Relaxed structures: R-3m Ba3As2O8(0001) on P-4m2 AlInAs2(100) [zincblende (110)]

4 cells of Ba3As2O8(0001) on 5 of AlInAs2(100), with [1-210] along [001]; the film is strained by +3.9% and +2.5% in the plane and −1.7% along its normal. The learned potential PET-MAD placed the film on the substrate, for up to three pairs of terminations. DFT then relaxed up to 6 Å on each side of the interface, with the rest of the substrate held and the rest of the film rigid, and the same atoms of each slab alone.

The interface (30 Al, 84 As, 36 Ba, 30 In and 96 O atoms), relaxed in r2SCAN+rVV10:
276
Lattice="0 5.8982 0 -20.699 0 0 0 0 60.48" pbc="T T F"
As -18.631 4.077 7.621
As -14.491 4.077 7.621
As -10.351 4.077 7.621
As -6.212 4.077 7.621
As -2.072 4.077 7.621
In -16.561 5.458 8.276
In -12.421 5.458 8.276
In -8.281 5.458 8.276
In -4.142 5.458 8.276
In -0.002 5.458 8.276
Al -18.627 2.947 9.803
Al -14.488 2.947 9.803
Al -10.348 2.947 9.803
Al -6.208 2.947 9.803
Al -2.068 2.947 9.803
As -16.558 1.599 9.867
As -12.418 1.599 9.867
As -8.278 1.599 9.867
As -4.139 1.599 9.867
As 0.001 1.599 9.867
As -18.626 4.267 11.925
As -14.486 4.267 11.925
As -10.346 4.267 11.925
As -6.206 4.267 11.925
As -2.066 4.267 11.925
In -20.695 5.884 11.963
In -16.555 5.884 11.963
In -12.415 5.884 11.963
In -8.275 5.884 11.963
In -4.136 5.884 11.963
As -16.559 1.601 14.008
As -12.419 1.601 14.008
As -8.28 1.601 14.008
As -4.14 1.601 14.008
As 0 1.601 14.008
Al -18.629 2.949 14.008
Al -14.489 2.949 14.008
Al -10.35 2.949 14.008
Al -6.21 2.949 14.008
Al -2.07 2.949 14.008
In -16.559 0 16.078
In -12.419 0 16.078
In -8.28 0 16.078
In -4.14 0 16.078
In 0 0 16.078
As -18.629 4.297 16.078
As -14.489 4.297 16.078
As -10.35 4.297 16.078
As -6.21 4.297 16.078
As -2.07 4.297 16.078
As -16.559 1.601 18.148
As -12.419 1.601 18.148
As -8.28 1.601 18.148
As -4.14 1.601 18.148
As 0 1.601 18.148
Al -18.629 2.949 18.148
Al -14.489 2.949 18.148
Al -10.35 2.949 18.148
Al -6.21 2.949 18.148
Al -2.07 2.949 18.148
In -16.559 0 20.218
In -12.419 0 20.218
In -8.28 0 20.218
In -4.14 0 20.218
In 0 0 20.218
As -18.629 4.297 20.218
As -14.489 4.297 20.218
As -10.35 4.297 20.218
As -6.21 4.297 20.218
As -2.07 4.297 20.218
As -16.559 1.601 22.288
As -12.419 1.601 22.288
As -8.28 1.601 22.288
As -4.14 1.601 22.288
As 0 1.601 22.288
Al -18.629 2.949 22.288
Al -14.489 2.949 22.288
Al -10.35 2.949 22.288
Al -6.21 2.949 22.288
Al -2.07 2.949 22.288
In -16.559 0 24.358
In -12.419 0 24.358
In -8.28 0 24.358
In -4.14 0 24.358
In 0 0 24.358
As -18.629 4.297 24.358
As -14.489 4.297 24.358
As -10.35 4.297 24.358
As -6.21 4.297 24.358
As -2.07 4.297 24.358
Al -18.641 2.935 26.407
Al -14.479 2.933 26.403
Al -10.344 2.942 26.409
Al -6.209 2.93 26.39
Al -2.075 2.945 26.415
As -16.56 1.579 26.459
As -12.411 1.57 26.466
As -8.28 1.569 26.466
As -4.138 1.569 26.47
As -0.009 1.571 26.469
As -6.211 4.326 28.425
As -18.657 4.32 28.465
As -14.461 4.317 28.459
As -10.339 4.32 28.473
As -2.077 4.322 28.484
In -12.4 0.045 28.642
In -8.273 0.035 28.64
In -4.147 0.035 28.646
In -0.017 0.054 28.649
In -16.558 5.887 28.577
Al -6.213 2.517 30.036
Al -10.311 2.547 30.146
Al -18.638 2.561 30.147
Al -14.471 2.55 30.132
Al -2.112 2.562 30.174
As -16.556 1.425 30.795
As -8.255 1.442 30.896
As -4.171 1.445 30.9
As -12.398 1.48 30.879
As -0.017 1.495 30.886
Ba -6.153 2.536 33.948
Ba -0.799 5.614 33.921
Ba -11.311 5.712 33.928
Ba -16.422 2.579 34
O -3.682 3.751 34.203
O -13.822 3.998 34.209
O -8.454 4.102 34.227
O -18.838 4.17 34.222
O -1.055 2.835 34.32
O -19.005 1.031 34.416
O -8.765 0.96 34.411
O -3.149 1.046 34.45
O -13.737 1.244 34.413
O -11.385 2.681 34.385
O -16.535 5.694 34.486
O -6.238 5.747 34.483
As -2.642 2.601 34.893
As -13 2.688 34.913
As -7.857 5.524 34.94
As -18.158 5.554 34.945
O -11.354 5.588 36.342
O -0.881 5.569 36.342
Ba -19.871 2.745 36.393
O -16.465 2.684 36.379
Ba -9.497 2.717 36.394
O -6.134 2.69 36.352
Ba -4.29 5.392 36.367
Ba -14.635 5.486 36.412
O -13.09 2.839 36.597
O -2.681 2.805 36.577
O -18.307 5.391 36.622
O -8.008 5.374 36.619
As -6.095 2.601 38.038
As -11.28 5.597 38.031
As -0.902 5.598 38.029
As -16.445 2.624 38.064
O -10.459 1.097 38.537
O -15.631 1.212 38.541
O -5.293 1.178 38.503
O -2.524 5.608 38.549
O -0.109 1.109 38.55
O -18.063 2.599 38.587
O -7.708 2.583 38.582
O -15.636 4.014 38.612
O -5.272 3.978 38.6
O -10.478 4.195 38.555
O -0.107 4.202 38.583
O -12.886 5.622 38.594
Ba -12.986 2.627 39.131
Ba -2.637 2.627 39.131
Ba -18.161 5.576 39.131
Ba -7.812 5.576 39.131
Ba -19.895 2.64 40.707
Ba -9.545 2.64 40.707
Ba -14.72 5.589 40.707
Ba -4.37 5.589 40.707
O -12.092 1.079 41.29
O -1.742 1.079 41.29
O -17.221 1.242 41.279
O -6.871 1.242 41.279
O -14.826 2.598 41.296
O -4.476 2.598 41.296
O -17.266 4.028 41.29
O -6.917 4.028 41.29
O -12.046 4.191 41.279
O -1.697 4.191 41.279
O -20.001 5.547 41.296
O -9.651 5.547 41.296
As -16.44 2.639 41.854
As -6.091 2.639 41.854
As -11.265 5.588 41.854
As -0.916 5.588 41.854
O -19.874 2.62 43.234
O -9.524 2.62 43.234
O -14.699 5.569 43.234
O -4.349 5.569 43.234
Ba -12.991 2.633 43.391
Ba -2.641 2.633 43.391
Ba -18.165 5.582 43.391
Ba -7.816 5.582 43.391
O -16.452 2.65 43.548
O -6.103 2.65 43.548
O -11.277 5.599 43.548
O -0.928 5.599 43.548
As -19.887 2.629 44.928
As -9.538 2.629 44.928
As -14.713 5.578 44.928
As -4.363 5.578 44.928
O -13.932 1.078 45.505
O -3.582 1.078 45.505
O -19.06 1.241 45.493
O -8.711 1.241 45.493
O -11.152 2.67 45.485
O -0.803 2.67 45.485
O -19.107 4.027 45.505
O -8.757 4.027 45.505
O -13.885 4.19 45.493
O -3.536 4.19 45.493
O -16.327 5.619 45.485
O -5.977 5.619 45.485
Ba -16.436 2.627 46.077
Ba -6.087 2.627 46.077
Ba -11.261 5.576 46.077
Ba -0.912 5.576 46.077
Ba -12.995 2.64 47.652
Ba -2.646 2.64 47.652
Ba -18.17 5.589 47.652
Ba -7.82 5.589 47.652
O -15.541 1.079 48.236
O -5.192 1.079 48.236
O -20.671 1.242 48.224
O -10.321 1.242 48.224
O -18.276 2.598 48.241
O -7.926 2.598 48.241
O -10.367 4.028 48.236
O -0.017 4.028 48.236
O -15.496 4.191 48.224
O -5.146 4.191 48.224
O -13.101 5.547 48.241
O -2.752 5.547 48.241
As -19.89 2.64 48.767
As -9.541 2.64 48.767
As -14.716 5.589 48.767
As -4.366 5.589 48.767
O -12.962 2.615 50.154
O -2.612 2.615 50.154
O -18.137 5.564 50.154
O -7.787 5.564 50.154
Ba -16.445 2.633 50.406
Ba -6.095 2.633 50.406
Ba -11.27 5.582 50.406
Ba -0.92 5.582 50.406
O -19.902 2.647 50.461
O -9.552 2.647 50.461
O -14.727 5.596 50.461
O -4.377 5.596 50.461
As -12.987 2.63 51.849
As -2.637 2.63 51.849
As -18.161 5.579 51.849
As -7.812 5.579 51.849
O -17.361 1.064 52.425
O -7.011 1.064 52.425
O -12.207 1.243 52.443
O -1.857 1.243 52.443
O -14.592 2.652 52.408
O -4.243 2.652 52.408
O -12.186 4.013 52.425
O -1.836 4.013 52.425
O -17.382 4.192 52.443
O -7.032 4.192 52.443
O -19.767 5.601 52.408
O -9.418 5.601 52.408
Ba -19.885 2.618 52.855
Ba -9.536 2.618 52.855
Ba -14.71 5.567 52.855
Ba -4.361 5.567 52.855

The strained slab of R-3m Ba3As2O8(0001) alone (24 As, 36 Ba and 96 O atoms), relaxed in r2SCAN+rVV10:
156
Lattice="0 5.8982 0 -20.699 0 0 0 0 32" pbc="T T F"
Ba -16.433 2.626 6.545
Ba -6.081 2.629 6.546
Ba -11.26 5.581 6.546
Ba -0.909 5.583 6.546
O -19.131 0.931 6.915
O -8.785 0.928 6.91
O -13.958 3.88 6.905
O -3.607 3.882 6.908
O -13.582 1.139 6.967
O -3.233 1.142 6.963
O -11.395 2.831 7.013
O -1.045 2.832 7.013
O -18.755 4.088 6.955
O -8.403 4.087 6.962
O -16.57 5.781 7.016
O -6.22 5.783 7.015
As -12.999 2.628 7.537
As -2.648 2.629 7.537
As -18.173 5.573 7.537
As -7.823 5.575 7.537
O -16.465 2.678 8.948
O -6.113 2.679 8.948
O -11.29 5.628 8.949
O -0.941 5.623 8.948
Ba -19.843 2.601 9.001
Ba -9.494 2.593 9.001
Ba -14.67 5.535 9.002
Ba -4.32 5.541 9.002
O -13.085 2.679 9.225
O -2.733 2.673 9.225
O -18.26 5.603 9.225
O -7.91 5.616 9.225
As -16.441 2.632 10.638
As -6.091 2.634 10.638
As -11.266 5.583 10.638
As -0.917 5.583 10.638
O -15.636 1.223 11.137
O -5.286 1.225 11.138
O -10.461 4.174 11.138
O -0.112 4.175 11.14
O -10.456 1.075 11.182
O -0.106 1.076 11.179
O -18.055 2.627 11.175
O -7.706 2.63 11.174
O -15.631 4.022 11.183
O -5.281 4.024 11.183
O -12.881 5.58 11.175
O -2.531 5.581 11.175
Ba -12.988 2.628 11.742
Ba -2.639 2.628 11.742
Ba -18.163 5.577 11.742
Ba -7.813 5.577 11.742
Ba -19.896 2.641 13.318
Ba -9.547 2.641 13.318
Ba -14.722 5.59 13.318
Ba -4.372 5.59 13.318
O -12.093 1.08 13.901
O -1.744 1.08 13.901
O -17.223 1.243 13.89
O -6.873 1.243 13.89
O -14.828 2.599 13.907
O -4.478 2.599 13.907
O -17.268 4.029 13.901
O -6.918 4.029 13.901
O -12.048 4.192 13.89
O -1.698 4.192 13.89
O -20.002 5.548 13.907
O -9.653 5.548 13.907
As -16.442 2.64 14.465
As -6.092 2.64 14.465
As -11.267 5.589 14.465
As -0.917 5.589 14.465
O -19.875 2.621 15.846
O -9.526 2.621 15.846
O -14.7 5.57 15.846
O -4.351 5.57 15.846
Ba -12.992 2.634 16.002
Ba -2.643 2.634 16.002
Ba -18.167 5.583 16.002
Ba -7.817 5.583 16.002
O -16.454 2.651 16.159
O -6.104 2.651 16.159
O -11.279 5.6 16.159
O -0.929 5.6 16.159
As -19.889 2.63 17.54
As -9.539 2.63 17.54
As -14.714 5.579 17.54
As -4.365 5.579 17.54
O -13.933 1.079 18.116
O -3.584 1.079 18.116
O -19.062 1.242 18.104
O -8.712 1.242 18.104
O -11.154 2.671 18.097
O -0.804 2.671 18.097
O -19.108 4.028 18.116
O -8.759 4.028 18.116
O -13.887 4.191 18.104
O -3.538 4.191 18.104
O -16.328 5.62 18.097
O -5.979 5.62 18.097
Ba -16.438 2.628 18.688
Ba -6.088 2.628 18.688
Ba -11.263 5.577 18.688
Ba -0.914 5.577 18.688
Ba -12.997 2.641 20.264
Ba -2.647 2.641 20.264
Ba -18.171 5.59 20.264
Ba -7.822 5.59 20.264
O -15.543 1.08 20.847
O -5.194 1.08 20.847
O -20.672 1.243 20.835
O -10.323 1.243 20.835
O -10.368 4.029 20.847
O -0.019 4.029 20.847
O -15.498 4.192 20.835
O -5.148 4.192 20.835
O -18.277 2.599 20.853
O -7.928 2.599 20.853
O -13.103 5.548 20.853
O -2.753 5.548 20.853
As -19.892 2.641 21.379
As -9.542 2.641 21.379
As -14.717 5.59 21.379
As -4.368 5.59 21.379
O -12.963 2.615 22.765
O -2.614 2.615 22.765
O -18.138 5.565 22.765
O -7.789 5.565 22.765
Ba -16.446 2.634 23.017
Ba -6.097 2.634 23.017
Ba -11.271 5.583 23.017
Ba -0.922 5.583 23.017
O -19.903 2.648 23.072
O -9.554 2.648 23.072
O -14.728 5.597 23.072
O -4.379 5.597 23.072
As -12.988 2.631 24.46
As -2.639 2.631 24.46
As -18.163 5.58 24.46
As -7.813 5.58 24.46
O -17.362 1.065 25.036
O -7.013 1.065 25.036
O -14.594 2.653 25.019
O -4.245 2.653 25.019
O -12.188 4.014 25.036
O -1.838 4.014 25.036
O -19.769 5.602 25.019
O -9.419 5.602 25.019
O -12.209 1.244 25.054
O -1.859 1.244 25.054
O -17.383 4.193 25.054
O -7.034 4.193 25.054
Ba -19.887 2.619 25.466
Ba -9.537 2.619 25.466
Ba -14.712 5.569 25.466
Ba -4.362 5.569 25.466

The interface (30 Al, 84 As, 36 Ba, 30 In and 96 O atoms), relaxed in r2SCAN+rVV10:
276
Lattice="0 5.8982 0 -20.699 0 0 0 0 60.48" pbc="T T F"
As -16.563 1.471 7.657
As -12.423 1.471 7.657
As -8.284 1.471 7.657
As -4.144 1.471 7.657
As -0.004 1.471 7.657
Al -18.633 2.555 8.399
Al -14.493 2.555 8.399
Al -10.353 2.555 8.399
Al -6.213 2.555 8.399
Al -2.074 2.555 8.399
In -16.557 0.035 9.888
In -12.418 0.035 9.888
In -8.278 0.035 9.888
In -4.138 0.035 9.888
In 0.002 0.035 9.888
As -18.629 4.321 10.067
As -14.489 4.321 10.067
As -10.349 4.321 10.067
As -6.209 4.321 10.067
As -2.07 4.321 10.067
As -16.559 1.577 12.054
As -12.42 1.577 12.054
As -8.28 1.577 12.054
As -4.14 1.577 12.054
As 0 1.577 12.054
Al -18.629 2.933 12.109
Al -14.489 2.933 12.109
Al -10.35 2.933 12.109
Al -6.21 2.933 12.109
Al -2.07 2.933 12.109
In -16.559 0 14.152
In -12.419 0 14.152
In -8.28 0 14.152
In -4.14 0 14.152
In 0 0 14.152
As -18.629 4.297 14.152
As -14.489 4.297 14.152
As -10.35 4.297 14.152
As -6.21 4.297 14.152
As -2.07 4.297 14.152
As -16.559 1.601 16.222
As -12.419 1.601 16.222
As -8.28 1.601 16.222
As -4.14 1.601 16.222
As 0 1.601 16.222
Al -18.629 2.949 16.222
Al -14.489 2.949 16.222
Al -10.35 2.949 16.222
Al -6.21 2.949 16.222
Al -2.07 2.949 16.222
In -16.559 0 18.291
In -12.419 0 18.291
In -8.28 0 18.291
In -4.14 0 18.291
In 0 0 18.291
As -18.629 4.297 18.291
As -14.489 4.297 18.291
As -10.35 4.297 18.291
As -6.21 4.297 18.291
As -2.07 4.297 18.291
As -16.559 1.601 20.361
As -12.419 1.601 20.361
As -8.28 1.601 20.361
As -4.14 1.601 20.361
As 0 1.601 20.361
Al -18.629 2.949 20.361
Al -14.489 2.949 20.361
Al -10.35 2.949 20.361
Al -6.21 2.949 20.361
Al -2.07 2.949 20.361
In -16.559 0 22.431
In -12.419 0 22.431
In -8.28 0 22.431
In -4.14 0 22.431
In 0 0 22.431
As -18.629 4.297 22.431
As -14.489 4.297 22.431
As -10.35 4.297 22.431
As -6.21 4.297 22.431
As -2.07 4.297 22.431
As -16.559 1.601 24.501
As -12.419 1.601 24.501
As -8.28 1.601 24.501
As -4.14 1.601 24.501
As 0 1.601 24.501
Al -18.629 2.949 24.501
Al -14.489 2.949 24.501
Al -10.35 2.949 24.501
Al -6.21 2.949 24.501
Al -2.07 2.949 24.501
In -12.399 5.87 26.542
In -0.007 5.868 26.525
In -16.554 0 26.563
In -4.194 0.004 26.587
As -18.62 4.281 26.573
As -14.495 4.282 26.575
As -10.312 4.282 26.579
As -6.251 4.273 26.592
As -2.102 4.3 26.556
In -8.276 0.06 26.68
As -0.005 1.637 28.577
As -12.407 1.654 28.585
Al -2.109 2.953 28.635
As -16.564 1.589 28.683
As -4.195 1.636 28.68
Al -18.619 2.964 28.681
Al -14.499 2.962 28.686
Al -10.273 2.963 28.694
Al -6.307 2.995 28.739
As -8.288 1.508 28.905
In -20.678 5.488 30.106
In -12.436 5.508 30.121
In -16.577 5.451 30.301
In -4.136 5.536 30.337
As -2.047 4.098 30.791
As -18.669 4.074 30.879
As -14.473 4.099 30.869
As -10.439 4.066 30.852
As -6.214 4.162 30.88
In -8.363 5.645 31.043
O -8.517 0.342 33.13
Ba -5.858 2.329 33.726
Ba -16.422 2.494 33.717
Ba -11.615 5.214 33.792
Ba -0.847 5.166 33.813
O -19.123 0.661 34.106
O -3.284 0.894 34.085
O -13.817 0.966 34.087
O -8.258 3.662 34.126
O -16.586 5.421 34.121
O -11.455 2.386 34.348
O -3.464 3.647 34.267
O -6.132 5.469 34.264
O -0.989 2.437 34.368
O -13.876 3.713 34.379
O -18.829 3.831 34.38
As -7.801 5.259 34.402
As -13.073 2.292 34.846
As -2.612 2.281 34.803
As -18.157 5.336 34.765
O -8.365 5.8 35.899
O -16.449 2.375 36.177
Ba -9.509 2.351 36.194
O -6.155 2.506 36.177
O -11.431 5.224 36.191
Ba -4.23 5.33 36.228
O -1.008 5.343 36.23
Ba -19.81 2.189 36.26
Ba -14.814 5.45 36.278
O -18.099 5.55 36.449
O -13.186 2.059 36.511
O -2.809 2.144 36.481
As -16.459 2.399 37.868
As -6.131 2.401 37.853
As -11.311 5.287 37.869
As -0.948 5.281 37.913
O -5.392 0.952 38.349
O -10.471 0.785 38.361
O -15.673 1.006 38.438
O -18.074 2.423 38.405
O -7.751 2.431 38.396
O -15.656 3.799 38.396
O -5.314 3.778 38.431
O -10.438 3.909 38.369
O -0.141 3.864 38.381
O -0.122 0.761 38.46
O -12.901 5.266 38.467
O -2.56 5.263 38.463
Ba -13.019 2.368 38.977
Ba -2.67 2.368 38.977
Ba -18.194 5.317 38.977
Ba -7.844 5.317 38.977
Ba -19.927 2.381 40.553
Ba -9.578 2.381 40.553
Ba -14.753 5.33 40.553
Ba -4.403 5.33 40.553
O -12.124 0.82 41.136
O -1.775 0.82 41.136
O -17.254 0.983 41.125
O -6.904 0.983 41.125
O -14.859 2.339 41.142
O -4.509 2.339 41.142
O -17.299 3.769 41.136
O -6.95 3.769 41.136
O -12.079 3.932 41.125
O -1.729 3.932 41.125
O -20.033 5.288 41.142
O -9.684 5.288 41.142
As -16.473 2.38 41.7
As -6.123 2.38 41.7
As -11.298 5.33 41.7
As -0.949 5.33 41.7
O -19.906 2.361 43.08
O -9.557 2.361 43.08
O -14.732 5.31 43.08
O -4.382 5.31 43.08
Ba -13.023 2.374 43.237
Ba -2.674 2.374 43.237
Ba -18.198 5.324 43.237
Ba -7.848 5.324 43.237
O -16.485 2.391 43.394
O -6.135 2.391 43.394
O -11.31 5.34 43.394
O -0.961 5.34 43.394
As -19.92 2.37 44.774
As -9.57 2.37 44.774
As -14.745 5.319 44.774
As -4.396 5.319 44.774
O -19.093 0.982 45.338
O -8.743 0.982 45.338
O -11.185 2.411 45.331
O -0.835 2.411 45.331
O -13.918 3.931 45.338
O -3.569 3.931 45.338
O -16.36 5.36 45.331
O -6.01 5.36 45.331
O -13.965 0.819 45.351
O -3.615 0.819 45.351
O -19.139 3.768 45.351
O -8.79 3.768 45.351
Ba -16.469 2.368 45.922
Ba -6.12 2.368 45.922
Ba -11.294 5.317 45.922
Ba -0.945 5.317 45.922
Ba -13.028 2.381 47.498
Ba -2.678 2.381 47.498
Ba -18.203 5.33 47.498
Ba -7.853 5.33 47.498
O -15.574 0.82 48.081
O -5.225 0.82 48.081
O -10.354 0.983 48.07
O -0.004 0.983 48.07
O -18.308 2.339 48.087
O -7.959 2.339 48.087
O -10.399 3.769 48.081
O -0.05 3.769 48.081
O -15.529 3.932 48.07
O -5.179 3.932 48.07
O -13.134 5.288 48.087
O -2.784 5.288 48.087
As -19.923 2.381 48.613
As -9.574 2.381 48.613
As -14.748 5.33 48.613
As -4.399 5.33 48.613
O -12.995 2.356 50
O -2.645 2.356 50
O -18.169 5.305 50
O -7.82 5.305 50
O -19.934 2.388 50.306
Ba -16.477 2.374 50.252
O -9.585 2.388 50.306
Ba -6.128 2.374 50.252
O -14.759 5.337 50.306
Ba -11.303 5.324 50.252
O -4.41 5.337 50.306
Ba -0.953 5.324 50.252
As -13.019 2.371 51.695
As -2.67 2.371 51.695
As -18.194 5.32 51.695
As -7.845 5.32 51.695
O -17.393 0.805 52.271
O -7.044 0.805 52.271
O -12.24 0.984 52.288
O -1.89 0.984 52.288
O -14.625 2.393 52.254
O -4.276 2.393 52.254
O -12.219 3.754 52.271
O -1.869 3.754 52.271
O -17.414 3.933 52.288
O -7.065 3.933 52.288
O -19.8 5.343 52.254
O -9.45 5.343 52.254
Ba -19.918 2.36 52.701
Ba -9.568 2.36 52.701
Ba -14.743 5.309 52.701
Ba -4.394 5.309 52.701
